Relaxed point defects in SbPO5 (C2/c)

Each is one defect in a periodic cell, named by the atoms that it adds and removes. Nearby atoms may have rearranged, and its site needn't be the most stable one. Unless it was free, the lattice is the bulk crystal's, which may come from another functional.

One interstitial P atom (O50P11Sb10, charge +5), loosely relaxed in r2SCAN:
71
Lattice="-6.5261 -4.0449 6.3073 -7.0599 -4.0449 -6.3887 3.1296 -8.0898 -6.3277" pbc="T T T"
P -4.738 -10.75 -11.07
O -4.025 -11.777 -10.168
O -6.906 -12.539 -8.842
O -3.697 -8.434 -8.833
O -2.187 -10.476 -8.589
P -6.162 -13.519 -7.941
P -2.917 -9.341 -7.935
O 0.41 -8.873 -7.853
O -6.213 -8.545 -7.783
O -4.152 -10.168 -7
O -5.363 -12.639 -6.92
O -2.159 -8.619 -6.863
Sb -7.533 -7.711 -6.707
Sb -0.287 -8.044 -6.254
O -8.527 -11.661 -5.876
O -3.621 -6.121 -5.816
O -6.585 -10.015 -5.742
P -5.027 -9.84 -5.702
O 1.537 -7.49 -5.728
O -10.225 -13.902 -5.45
O -0.02 -9.89 -5.522
O -4.862 -8.359 -5.368
O -4.515 -11.078 -4.893
P -7.784 -10.858 -4.864
O -7.693 -7.346 -4.883
O -1.055 -7.318 -4.678
P -4.303 -6.873 -4.693
O -8.653 -9.785 -4.264
O -5.482 -6.067 -4.17
O -1.98 -9.886 -3.934
O -7.024 -11.664 -3.849
O 1.37 -5.847 -3.799
O -3.511 -7.478 -3.582
Sb -5.325 -4.177 -3.335
Sb -8.561 -8.066 -3.244
Sb -5.288 -12.132 -3.037
Sb -1.68 -8.097 -3.048
O -3.475 -4.688 -2.775
O -6.738 -8.559 -2.64
O -11.832 -10.232 -2.523
O -8.318 -6.268 -2.459
O -5.014 -10.315 -2.4
O -1.551 -6.256 -2.221
O -9.324 -8.866 -1.681
P -2.749 -5.47 -1.685
O -5.957 -4.956 -1.703
P -6.04 -9.444 -1.598
O -2.552 -8.896 -1.544
O -7.056 -10.357 -0.897
O -11.993 -8.335 -0.908
O -0.277 -1.865 -0.913
O -10.26 -6.304 -0.836
O -3.675 -6.335 -0.846
O -2.188 -4.361 -0.713
O -5.259 -8.603 -0.602
Sb -10.168 -8.16 -0.121
Sb -6.615 -4.293 -0.088
Sb -3.404 -8.137 -0.017
O -4.979 -3.52 0.58
O -8.37 -7.683 0.686
O -6.524 -5.937 0.897
O -11.023 -7.458 1.449
O -4.147 -7.318 1.551
P -7.636 -6.762 1.635
P -4.139 -2.666 1.593
O -8.589 -5.715 2.259
O -3.343 -3.632 2.469
O -6.895 -7.571 2.707
Sb -4.979 -8.017 3.112
O -6.488 -4.372 3.499
P -5.693 -5.19 4.545

One interstitial P atom (O50P11Sb10, charge +4, atomic moments summing to 0.8 μB), loosely relaxed in r2SCAN:
71
Lattice="-6.5261 -4.0449 6.3073 -7.0599 -4.0449 -6.3887 3.1296 -8.0898 -6.3277" pbc="T T T"
P -4.74 -10.748 -11.087
O -4.037 -11.785 -10.195
O -6.928 -12.593 -8.881
O -3.696 -8.444 -8.829
O -2.303 -10.548 -8.488
P -6.167 -13.522 -7.931
P -2.999 -9.362 -7.864
O 0.407 -8.843 -7.918
O -6.228 -8.529 -7.81
O -5.374 -12.648 -6.951
O -4.243 -10.024 -6.939
O -2.162 -8.632 -6.851
Sb -7.515 -7.713 -6.693
Sb -0.282 -8.056 -6.285
O -8.536 -11.643 -5.878
O -6.645 -9.957 -5.766
O 1.536 -7.47 -5.756
O -3.626 -6.11 -5.829
P -5.073 -9.771 -5.645
O -10.221 -13.901 -5.465
O 0.059 -9.86 -5.508
O -4.993 -8.247 -5.374
P -7.797 -10.823 -4.874
O -7.709 -7.337 -4.872
O -4.594 -10.84 -4.706
O -1.045 -7.325 -4.7
P -4.33 -6.864 -4.717
O -8.679 -9.768 -4.257
O -5.493 -6.036 -4.209
O -1.963 -9.89 -4.007
O -7.035 -11.628 -3.857
O 1.372 -5.841 -3.817
O -3.522 -7.482 -3.621
Sb -5.338 -4.188 -3.335
Sb -8.542 -8.064 -3.208
Sb -5.268 -12.074 -3.096
Sb -1.688 -8.119 -3.084
O -3.458 -4.681 -2.786
O -6.713 -8.591 -2.637
O -11.835 -10.221 -2.53
O -8.3 -6.282 -2.423
O -4.991 -10.341 -2.247
O -1.548 -6.277 -2.249
O -5.914 -5.139 -1.792
O -9.307 -8.874 -1.655
P -2.726 -5.468 -1.706
O -2.571 -8.889 -1.564
P -6.041 -9.445 -1.546
O -7.083 -10.332 -0.852
O -12.006 -8.338 -0.905
O -3.649 -6.326 -0.85
O -0.283 -1.867 -0.919
O -10.272 -6.322 -0.837
O -2.154 -4.368 -0.735
O -5.28 -8.569 -0.56
Sb -10.182 -8.162 -0.114
Sb -6.496 -4.448 -0.127
Sb -3.4 -8.13 -0.02
O -4.751 -3.615 0.572
O -8.43 -7.772 0.775
O -6.494 -6.193 0.752
O -11.054 -7.446 1.455
O -4.107 -7.313 1.565
P -7.62 -6.809 1.616
P -4.069 -2.675 1.573
O -8.503 -5.663 2.178
O -3.294 -3.543 2.569
O -6.904 -7.582 2.74
Sb -4.973 -8.013 3.105
O -6.482 -4.363 3.489
P -5.704 -5.186 4.538

O in place of one Sb atom (O51P10Sb9, charge +1, atomic moments summing to 1.7 μB), loosely relaxed in r2SCAN:
70
Lattice="-6.5261 -4.0449 6.3073 -7.0599 -4.0449 -6.3887 3.1296 -8.0898 -6.3277" pbc="T T T"
P -4.693 -10.776 -11.277
O -3.926 -11.611 -10.238
Sb -5.543 -8.191 -9.43
O -3.668 -8.552 -8.933
O -7.12 -12.472 -8.823
O -1.924 -10.334 -8.752
P -2.909 -9.48 -7.959
P -6.35 -13.453 -7.942
O -6.346 -8.965 -7.913
O 0.577 -8.933 -7.943
O -3.936 -10.345 -7.218
O -2.136 -8.621 -6.972
O -5.546 -12.65 -6.922
Sb -3.689 -12.133 -6.374
Sb -0.267 -8.166 -6.421
Sb -7.111 -8.154 -6.35
O -5.279 -7.566 -5.84
O 1.525 -7.706 -5.7
O -3.451 -5.839 -5.571
O -8.645 -11.767 -5.538
O -6.857 -9.937 -5.484
O -0.076 -9.914 -5.501
O -1.002 -7.335 -4.881
O -4.44 -11.405 -4.773
O -7.877 -7.383 -4.789
P -4.454 -6.747 -4.843
P -7.815 -10.79 -4.646
O 1.418 -5.785 -4.081
O -3.66 -7.738 -4.009
O -5.395 -5.886 -3.98
O -8.796 -9.916 -3.878
O -1.978 -9.878 -3.838
O -7.02 -11.712 -3.744
Sb -1.805 -7.959 -3.3
Sb -5.158 -12.162 -3.178
Sb -8.639 -8.05 -3.166
Sb -5.265 -4.051 -3.219
O -1.521 -5.992 -2.823
O -6.769 -8.493 -2.497
O -8.505 -6.204 -2.466
O -11.816 -10.409 -2.415
O -4.999 -10.325 -2.401
O -3.446 -4.386 -2.434
P -2.51 -5.405 -1.831
P -6.026 -9.498 -1.601
O -9.437 -8.812 -1.62
O -6.052 -4.78 -1.637
O -2.694 -7.936 -1.531
O -3.448 -6.67 -1.47
O -7.064 -10.463 -1.005
O -10.476 -6.289 -0.896
O -0.271 -2.346 -0.868
O -12.055 -8.681 -0.615
O -1.854 -4.787 -0.594
O -5.269 -8.696 -0.529
Sb -10.208 -8.077 -0.045
O -3.28 -9.971 0.48
O -8.333 -7.608 0.545
O -5.016 -3.513 0.627
O -6.529 -5.854 0.736
O -3.28 -7.693 0.794
O -10.957 -7.34 1.539
P -7.524 -6.74 1.5
P -4.198 -2.688 1.617
O -3.926 -7.089 1.665
O -8.479 -5.884 2.335
O -6.697 -7.654 2.42
O -3.425 -3.651 2.518
O -6.458 -4.539 3.781
P -5.758 -5.476 4.761

O in place of one Sb atom (O51P10Sb9, charge +3, atomic moments summing to 1.7 μB), loosely relaxed in r2SCAN:
70
Lattice="-6.5261 -4.0449 6.3073 -7.0599 -4.0449 -6.3887 3.1296 -8.0898 -6.3277" pbc="T T T"
P -4.564 -10.846 -11.155
O -3.941 -11.737 -10.024
Sb -5.455 -8.146 -9.474
O -1.862 -10.332 -8.756
O -3.645 -8.524 -8.783
O -7.224 -12.341 -8.655
P -6.331 -13.386 -7.971
O -6.424 -8.933 -8.023
P -2.83 -9.489 -7.907
O 0.417 -8.751 -7.922
O -3.848 -10.459 -7.255
O -5.366 -12.657 -7.031
O -2.094 -8.653 -6.869
Sb -7.176 -8.143 -6.447
Sb -0.261 -8.029 -6.276
O -7.292 -10.115 -5.854
O -5.293 -7.635 -5.847
O 1.592 -7.646 -5.657
O -9.945 -14.265 -5.613
O -3.464 -5.87 -5.611
O 0.009 -9.836 -5.479
O -9.324 -11.698 -5.005
P -4.484 -6.76 -4.879
O -7.764 -7.429 -4.807
O -4.453 -11.375 -4.729
O -1.045 -7.28 -4.67
O -10.415 -11.051 -4.594
P -7.865 -10.818 -4.649
O -7.047 -11.968 -4.143
O -5.42 -5.835 -4.053
O 1.564 -5.749 -4.104
O -1.905 -9.95 -3.862
O -3.738 -7.711 -3.924
O -8.369 -9.904 -3.586
Sb -5.151 -3.983 -3.384
Sb -5.239 -12.181 -3.181
Sb -1.932 -8.088 -3.192
Sb -8.587 -7.967 -3.177
O -3.254 -4.407 -2.868
O -8.592 -6.063 -2.661
O -5.31 -10.247 -2.602
O -11.868 -10.326 -2.55
O -6.817 -8.223 -2.278
O -2.184 -6.533 -1.932
O -2.946 -9.283 -1.779
O -9.451 -8.783 -1.692
P -6.072 -9.375 -1.616
P -2.889 -5.215 -1.634
O -5.519 -4.86 -1.526
O -4.372 -5.646 -1.028
O -10.382 -6.26 -0.903
O -0.268 -2.311 -0.912
O -6.982 -10.224 -0.721
O -3.468 -8.758 -0.717
O -12.018 -8.681 -0.657
O -5.058 -8.538 -0.717
O -2.078 -4.434 -0.622
Sb -10.172 -8.088 -0.108
Sb -6.753 -4.035 0.075
O -8.309 -7.575 0.502
O -4.938 -3.457 0.554
O -6.476 -5.845 0.758
O -10.914 -7.225 1.408
P -7.482 -6.777 1.491
P -4.094 -2.685 1.571
O -6.602 -7.76 2.273
O -8.381 -5.947 2.414
O -3.33 -3.725 2.383
O -6.53 -4.422 3.84
P -5.775 -5.417 4.72

O in place of one Sb atom (O51P10Sb9, charge -1, atomic moments summing to 1.7 μB), loosely relaxed in r2SCAN:
70
Lattice="-6.5261 -4.0449 6.3073 -7.0599 -4.0449 -6.3887 3.1296 -8.0898 -6.3277" pbc="T T T"
P -4.631 -10.749 -11.186
O -3.962 -11.779 -10.235
Sb -5.554 -8.179 -9.462
O -7.045 -12.551 -8.882
O -1.965 -10.308 -8.79
O -3.686 -8.479 -8.842
P -6.297 -13.504 -7.954
P -2.913 -9.458 -7.94
O -6.358 -8.896 -7.925
O 0.542 -8.883 -7.937
O -3.93 -10.358 -7.221
O -5.497 -12.68 -6.942
O -2.116 -8.666 -6.918
Sb -0.248 -8.093 -6.375
Sb -7.073 -8.08 -6.341
O -8.342 -11.502 -6.027
O -5.206 -7.488 -5.887
O 1.583 -7.532 -5.776
O -10.111 -13.904 -5.477
O -0.003 -9.893 -5.545
O -3.381 -5.821 -5.538
O -6.653 -9.739 -5.394
P -7.734 -10.766 -4.908
O -4.379 -11.401 -4.766
O -0.997 -7.358 -4.763
O -7.841 -7.277 -4.792
P -4.401 -6.732 -4.832
O -8.785 -9.916 -4.106
O -1.988 -9.925 -4.012
O -3.652 -7.725 -3.96
O -5.362 -5.884 -3.986
O -7.029 -11.676 -3.869
O 1.416 -5.87 -3.936
Sb -5.228 -12.08 -3.178
Sb -8.606 -8.137 -3.245
Sb -1.822 -8.093 -3.209
Sb -5.248 -4.051 -3.225
O -6.801 -8.579 -2.604
O -11.859 -10.352 -2.526
O -3.402 -4.423 -2.504
O -8.472 -6.303 -2.433
O -1.736 -6.285 -2.388
O -5.031 -10.303 -2.32
O -2.688 -8.877 -1.658
O -9.459 -8.839 -1.676
O -6.059 -4.782 -1.651
P -6.101 -9.457 -1.528
P -2.676 -5.401 -1.548
O -7.182 -10.495 -1.046
O -10.445 -6.299 -0.885
O -3.798 -6.173 -0.854
O -0.239 -2.284 -0.881
O -12.016 -8.666 -0.664
O -1.84 -4.558 -0.578
O -5.559 -8.687 -0.408
Sb -10.179 -8.087 -0.079
Sb -6.787 -4.055 -0.039
O -8.34 -7.561 0.527
O -4.925 -3.533 0.497
O -3.604 -7.846 0.561
O -6.509 -5.85 0.778
O -10.939 -7.372 1.521
P -7.535 -6.726 1.515
P -4.141 -2.702 1.518
O -4.026 -7.26 1.579
O -8.47 -5.85 2.348
O -6.762 -7.693 2.427
O -3.393 -3.65 2.449
O -6.493 -4.465 3.784
P -5.758 -5.422 4.707

O in place of one Sb atom (O51P10Sb9, charge -3, atomic moments summing to 1.8 μB), loosely relaxed in r2SCAN:
70
Lattice="-6.5261 -4.0449 6.3073 -7.0599 -4.0449 -6.3887 3.1296 -8.0898 -6.3277" pbc="T T T"
P -4.605 -10.823 -11.155
O -3.979 -11.833 -10.144
Sb -5.539 -8.189 -9.512
O -6.952 -12.572 -8.946
O -1.984 -10.286 -8.804
O -3.689 -8.469 -8.824
P -6.261 -13.494 -7.979
P -2.918 -9.454 -7.932
O -6.331 -8.875 -7.943
O 0.53 -8.867 -7.912
O -3.925 -10.358 -7.203
O -5.473 -12.697 -6.929
O -2.121 -8.667 -6.914
Sb -7.106 -8.071 -6.376
Sb -0.262 -8.115 -6.314
O -8.269 -11.521 -5.999
O -5.253 -7.414 -5.955
O 1.562 -7.633 -5.691
O 0.006 -9.958 -5.597
O -3.4 -5.803 -5.573
O -10.098 -14.064 -5.512
O -6.631 -9.7 -5.386
P -7.701 -10.745 -4.902
P -4.418 -6.727 -4.869
O -4.395 -11.419 -4.766
O -7.817 -7.271 -4.79
O -1.045 -7.429 -4.706
O -8.768 -9.9 -4.112
O -1.982 -9.949 -4.085
O -3.688 -7.756 -4.07
O -5.351 -5.875 -3.994
O 1.437 -5.908 -3.923
O -7.013 -11.614 -3.813
Sb -8.586 -8.13 -3.25
Sb -5.228 -12.072 -3.15
Sb -5.22 -4.053 -3.21
Sb -1.895 -8.111 -3.088
O -6.806 -8.621 -2.584
O -3.361 -4.284 -2.573
O -11.869 -10.357 -2.524
O -1.759 -6.16 -2.506
O -8.409 -6.334 -2.395
O -5.049 -10.324 -2.27
O -2.664 -8.874 -1.656
O -9.456 -8.824 -1.677
P -2.721 -5.36 -1.599
O -6.06 -4.773 -1.646
P -6.105 -9.47 -1.48
O -7.187 -10.503 -0.979
O -10.416 -6.291 -0.915
O -3.776 -6.087 -0.889
O -0.26 -2.254 -0.902
O -12.025 -8.644 -0.692
O -1.841 -4.493 -0.623
O -5.581 -8.681 -0.371
Sb -10.198 -8.065 -0.086
Sb -6.767 -4.066 -0.034
O -8.359 -7.562 0.547
O -4.905 -3.602 0.493
O -3.56 -7.847 0.624
O -6.53 -5.858 0.802
O -10.98 -7.361 1.494
P -7.557 -6.729 1.536
P -4.141 -2.728 1.504
O -4.119 -7.217 1.58
O -8.49 -5.842 2.362
O -3.371 -3.658 2.448
O -6.786 -7.688 2.452
O -6.489 -4.47 3.753
P -5.759 -5.417 4.692

O in place of one Sb atom (O51P10Sb9, charge -5), loosely relaxed in r2SCAN:
70
Lattice="-6.5261 -4.0449 6.3073 -7.0599 -4.0449 -6.3887 3.1296 -8.0898 -6.3277" pbc="T T T"
P -4.56 -10.878 -11.255
O -3.945 -11.939 -10.252
O -6.968 -12.523 -8.934
O -2.133 -10.246 -8.84
O -3.723 -8.323 -8.486
O -6.322 -8.804 -8.051
P -6.295 -13.474 -7.983
O 0.385 -8.868 -7.971
P -2.969 -9.451 -7.841
O -3.979 -10.39 -7.156
O -5.492 -12.726 -6.909
O -2.109 -8.814 -6.767
O -8.076 -11.146 -6.431
Sb -7.092 -8.154 -6.401
Sb -0.29 -8.124 -6.307
O -5.26 -7.401 -5.967
O -10.094 -14.286 -5.779
O 1.51 -7.708 -5.704
O 0 -9.962 -5.591
O -3.403 -5.794 -5.606
O -6.727 -9.633 -5.194
P -7.973 -10.836 -4.985
P -4.412 -6.727 -4.898
O -4.394 -11.457 -4.759
O -7.83 -7.221 -4.84
O -1.041 -7.398 -4.699
O -9.364 -12.066 -4.578
O -1.999 -9.915 -4.087
O -8.873 -9.832 -4.112
O -3.677 -7.776 -4.129
O -7.111 -11.756 -4.004
O -5.296 -5.885 -3.967
O 1.626 -5.957 -3.898
Sb -11.912 -12.168 -3.303
Sb -8.594 -8.09 -3.304
Sb -5.347 -12.091 -3.21
Sb -5.246 -4.037 -3.228
Sb -1.917 -8.049 -3.077
O -11.971 -10.214 -2.624
O -1.87 -6.074 -2.606
O -6.871 -8.52 -2.468
O -3.439 -4.194 -2.491
O -5.196 -10.323 -2.37
O -8.456 -6.295 -2.425
O -9.488 -8.776 -1.715
O -2.705 -8.847 -1.678
O -6.099 -4.759 -1.666
P -2.775 -5.33 -1.581
P -6.168 -9.48 -1.469
O -7.265 -10.524 -0.997
O -10.463 -6.266 -0.932
O -3.774 -6.104 -0.864
O -0.278 -2.274 -0.887
O -12.065 -8.648 -0.669
O -1.86 -4.446 -0.665
O -5.555 -8.796 -0.34
Sb -10.238 -8.053 -0.123
Sb -6.781 -4.091 -0.033
O -8.37 -7.534 0.474
O -4.929 -3.593 0.502
O -6.503 -5.876 0.77
O -10.916 -7.361 1.51
P -7.527 -6.772 1.494
P -4.167 -2.705 1.508
O -3.619 -7.55 1.599
O -6.731 -7.76 2.327
O -8.442 -5.896 2.356
O -3.41 -3.614 2.469
O -6.636 -4.381 3.876
P -5.839 -5.389 4.695

O in place of one Sb atom (O51P10Sb9, charge +2, atomic moments summing to 0.8 μB), loosely relaxed in r2SCAN:
70
Lattice="-6.5261 -4.0449 6.3073 -7.0599 -4.0449 -6.3887 3.1296 -8.0898 -6.3277" pbc="T T T"
P -4.682 -10.81 -11.233
O -4.019 -11.717 -10.173
Sb -5.561 -8.205 -9.412
O -3.687 -8.544 -8.897
O -1.947 -10.345 -8.766
O -7.185 -12.441 -8.743
P -2.918 -9.49 -7.95
O 0.563 -8.946 -7.962
P -6.376 -13.468 -7.919
O -6.372 -8.952 -7.885
O -3.945 -10.369 -7.223
O -2.13 -8.65 -6.954
O -5.544 -12.665 -6.928
Sb -0.256 -8.166 -6.44
Sb -7.054 -8.094 -6.305
O -8.435 -11.502 -5.871
O -10.21 -14.089 -5.762
O 1.546 -7.657 -5.755
O -5.206 -7.551 -5.831
O -0.075 -9.878 -5.453
O -3.403 -5.824 -5.524
O -6.701 -9.816 -5.391
O -0.967 -7.288 -4.909
O -4.429 -11.418 -4.776
O -7.905 -7.329 -4.792
P -4.418 -6.723 -4.819
P -7.737 -10.744 -4.729
O 1.418 -5.794 -4.08
O -8.783 -9.917 -3.966
O -5.389 -5.907 -3.958
O -3.631 -7.709 -3.936
O -7.03 -11.703 -3.782
O -2.004 -9.87 -3.825
Sb -1.755 -7.967 -3.361
Sb -5.18 -12.181 -3.199
Sb -8.693 -8.059 -3.206
Sb -5.315 -4.058 -3.228
O -1.514 -6.071 -2.737
O -6.807 -8.487 -2.553
O -11.836 -10.399 -2.465
O -8.575 -6.201 -2.495
O -3.447 -4.46 -2.475
O -5.022 -10.319 -2.41
P -2.45 -5.335 -1.809
P -6.093 -9.508 -1.667
O -9.441 -8.821 -1.634
O -6.01 -4.813 -1.615
O -2.958 -7.9 -1.544
O -3.375 -6.683 -1.217
O -7.099 -10.464 -1.031
O -10.504 -6.293 -0.873
O -0.252 -2.33 -0.868
O -12.03 -8.696 -0.627
O -5.371 -8.608 -0.628
O -1.839 -4.71 -0.587
Sb -6.816 -4.064 -0.05
Sb -10.2 -8.081 -0.049
O -8.331 -7.599 0.517
O -5.021 -3.475 0.6
O -6.512 -5.864 0.76
O -3.227 -7.951 0.904
O -10.967 -7.374 1.548
P -7.524 -6.757 1.498
O -3.965 -7.243 1.608
P -4.213 -2.68 1.609
O -8.485 -5.904 2.33
O -6.726 -7.697 2.421
O -3.473 -3.662 2.511
O -6.474 -4.511 3.789
P -5.753 -5.458 4.738

O in place of one Sb atom (O51P10Sb9, charge +4, atomic moments summing to 0.8 μB), loosely relaxed in r2SCAN:
70
Lattice="-6.5261 -4.0449 6.3073 -7.0599 -4.0449 -6.3887 3.1296 -8.0898 -6.3277" pbc="T T T"
P -4.595 -10.826 -11.204
O -3.902 -11.692 -10.126
Sb -5.456 -8.119 -9.462
O -1.86 -10.338 -8.771
O -3.644 -8.533 -8.798
O -7.226 -12.319 -8.654
P -6.327 -13.378 -7.964
O -6.41 -8.932 -8.022
P -2.842 -9.506 -7.924
O 0.427 -8.799 -7.944
O -3.855 -10.488 -7.287
O -5.389 -12.63 -7.017
O -2.112 -8.681 -6.869
Sb -7.161 -8.142 -6.444
Sb -0.279 -8.052 -6.332
O -7.289 -10.115 -5.86
O -5.279 -7.66 -5.804
O -9.959 -14.249 -5.734
O 1.579 -7.607 -5.725
O -3.467 -5.864 -5.592
O -0.007 -9.799 -5.442
O -9.324 -11.706 -4.978
P -4.477 -6.762 -4.859
O -7.784 -7.412 -4.815
O -4.458 -11.355 -4.725
O -0.986 -7.199 -4.734
O -10.426 -11.044 -4.626
P -7.869 -10.807 -4.644
O -7.047 -11.949 -4.119
O 1.603 -5.701 -4.146
O -5.419 -5.849 -4.027
O -3.701 -7.711 -3.895
O -1.936 -9.884 -3.827
O -8.383 -9.874 -3.595
Sb -5.12 -3.996 -3.378
Sb -1.85 -8.001 -3.274
Sb -5.23 -12.192 -3.19
Sb -8.58 -7.937 -3.173
O -3.227 -4.44 -2.892
O -8.568 -6.036 -2.651
O -5.267 -10.257 -2.551
O -11.84 -10.308 -2.547
O -6.778 -8.221 -2.276
O -2.192 -6.585 -1.907
O -2.998 -9.366 -1.673
O -9.424 -8.772 -1.689
P -6.107 -9.409 -1.602
P -2.883 -5.233 -1.641
O -5.495 -4.832 -1.512
O -4.373 -5.648 -1.045
O -10.391 -6.25 -0.912
O -0.25 -2.313 -0.907
O -7.089 -10.287 -0.822
O -12.012 -8.674 -0.659
O -3.45 -8.942 -0.626
O -2.065 -4.46 -0.636
O -5.139 -8.705 -0.545
Sb -10.164 -8.085 -0.117
Sb -6.763 -4.032 0.089
O -8.315 -7.591 0.517
O -4.957 -3.428 0.605
O -6.483 -5.851 0.734
O -10.965 -7.211 1.384
P -7.481 -6.776 1.489
P -4.112 -2.646 1.609
O -6.598 -7.752 2.278
O -8.388 -5.943 2.399
O -3.352 -3.666 2.441
O -6.524 -4.418 3.843
P -5.766 -5.417 4.719

O in place of one Sb atom (O51P10Sb9, charge -2, atomic moments summing to 2.6 μB), loosely relaxed in r2SCAN:
70
Lattice="-6.5261 -4.0449 6.3073 -7.0599 -4.0449 -6.3887 3.1296 -8.0898 -6.3277" pbc="T T T"
P -4.599 -10.834 -11.171
O -3.975 -11.835 -10.142
Sb -5.556 -8.197 -9.489
O -7.032 -12.536 -8.905
O -1.977 -10.296 -8.802
O -3.693 -8.478 -8.837
P -6.299 -13.485 -7.973
P -2.918 -9.456 -7.942
O -6.346 -8.896 -7.93
O 0.547 -8.909 -7.923
O -3.931 -10.357 -7.215
O -5.494 -12.677 -6.952
O -2.116 -8.672 -6.922
Sb -7.119 -8.095 -6.364
Sb -0.244 -8.113 -6.367
O -8.264 -11.541 -5.98
O -5.262 -7.443 -5.913
O 1.576 -7.65 -5.708
O -10.084 -14.097 -5.551
O -3.409 -5.806 -5.569
O -0.037 -9.911 -5.521
O -6.644 -9.711 -5.365
P -7.712 -10.756 -4.878
P -4.419 -6.729 -4.862
O -4.414 -11.404 -4.766
O -1.004 -7.364 -4.793
O -7.871 -7.28 -4.807
O -8.789 -9.909 -4.101
O -3.642 -7.751 -4.068
O -5.337 -5.897 -3.957
O -1.963 -9.898 -3.903
O 1.456 -5.9 -3.944
O -7.026 -11.62 -3.785
Sb -5.232 -12.078 -3.153
Sb -8.597 -8.135 -3.243
Sb -1.833 -7.993 -3.197
Sb -5.221 -4.06 -3.205
O -6.799 -8.595 -2.597
O -1.63 -6.098 -2.634
O -11.875 -10.373 -2.497
O -3.363 -4.299 -2.526
O -8.465 -6.299 -2.43
O -5.024 -10.318 -2.29
O -9.454 -8.822 -1.665
P -2.659 -5.411 -1.678
O -2.738 -8.6 -1.629
O -5.995 -4.776 -1.6
P -6.094 -9.462 -1.506
O -3.634 -6.4 -1.17
O -7.172 -10.509 -1.034
O -10.457 -6.285 -0.915
O -0.276 -2.281 -0.89
O -12.04 -8.659 -0.672
O -1.86 -4.616 -0.598
O -5.557 -8.688 -0.392
Sb -10.206 -8.07 -0.081
Sb -6.791 -4.051 -0.034
O -8.362 -7.55 0.53
O -4.967 -3.522 0.588
O -3.527 -7.894 0.708
O -6.532 -5.843 0.794
O -10.965 -7.37 1.511
P -7.558 -6.724 1.525
O -4.132 -7.223 1.594
P -4.164 -2.687 1.588
O -8.496 -5.834 2.343
O -6.786 -7.678 2.446
O -3.399 -3.645 2.496
O -6.495 -4.482 3.764
P -5.773 -5.435 4.709

O in place of one Sb atom (O51P10Sb9, charge -4, atomic moments summing to 0.9 μB), loosely relaxed in r2SCAN:
70
Lattice="-6.5261 -4.0449 6.3073 -7.0599 -4.0449 -6.3887 3.1296 -8.0898 -6.3277" pbc="T T T"
P -4.645 -10.877 -11.069
O -3.955 -11.986 -10.197
O -6.941 -12.595 -8.97
O -2.016 -10.301 -8.814
O -3.69 -8.453 -8.733
P -6.261 -13.513 -7.992
O -6.346 -8.854 -7.961
P -2.922 -9.463 -7.912
O 0.515 -8.885 -7.932
O -3.921 -10.378 -7.175
O -5.472 -12.716 -6.945
O -2.085 -8.733 -6.876
Sb -7.111 -8.055 -6.416
Sb -0.233 -8.146 -6.316
O -8.112 -11.514 -6.047
O -5.265 -7.379 -5.958
O 1.592 -7.648 -5.732
O -3.388 -5.799 -5.576
O -6.583 -9.646 -5.365
O -10.21 -13.962 -5.287
P -7.637 -10.723 -4.922
P -4.396 -6.74 -4.88
O -4.395 -11.412 -4.765
O -7.822 -7.294 -4.797
O -1.02 -7.451 -4.723
O -8.743 -9.896 -4.159
O -1.96 -9.967 -4.06
O -3.655 -7.806 -4.137
O -5.279 -5.913 -3.938
O -6.992 -11.566 -3.787
O 1.358 -6.158 -3.727
Sb -8.584 -8.151 -3.244
Sb 1.508 -4.221 -3.206
Sb -5.208 -4.062 -3.22
Sb -5.22 -12.069 -3.148
Sb -1.879 -8.095 -3.099
O -1.735 -6.117 -2.599
O -3.313 -4.185 -2.632
O -11.91 -10.365 -2.482
O -6.812 -8.624 -2.549
O -8.404 -6.353 -2.399
O -5.043 -10.326 -2.251
O -9.463 -8.851 -1.687
O -2.65 -8.827 -1.652
P -2.718 -5.325 -1.698
O -6.058 -4.759 -1.643
P -6.104 -9.483 -1.449
O -3.834 -6.077 -1.135
O -7.184 -10.527 -0.969
O -10.435 -6.303 -0.948
O -0.304 -2.217 -0.859
O -12.058 -8.62 -0.684
O -1.861 -4.542 -0.627
O -5.584 -8.702 -0.332
Sb -10.223 -8.072 -0.113
Sb -6.769 -4.082 -0.024
O -8.397 -7.523 0.499
O -4.901 -3.63 0.516
O -3.459 -7.513 0.638
O -3.106 -1.901 0.739
O -6.551 -5.866 0.821
O -11.01 -7.371 1.464
P -7.615 -6.723 1.54
P -4.131 -2.749 1.515
O -4.057 -7.027 1.637
O -8.565 -5.793 2.302
O -6.923 -7.673 2.497
O -3.364 -3.681 2.456
O -6.51 -4.469 3.763
P -5.775 -5.43 4.7
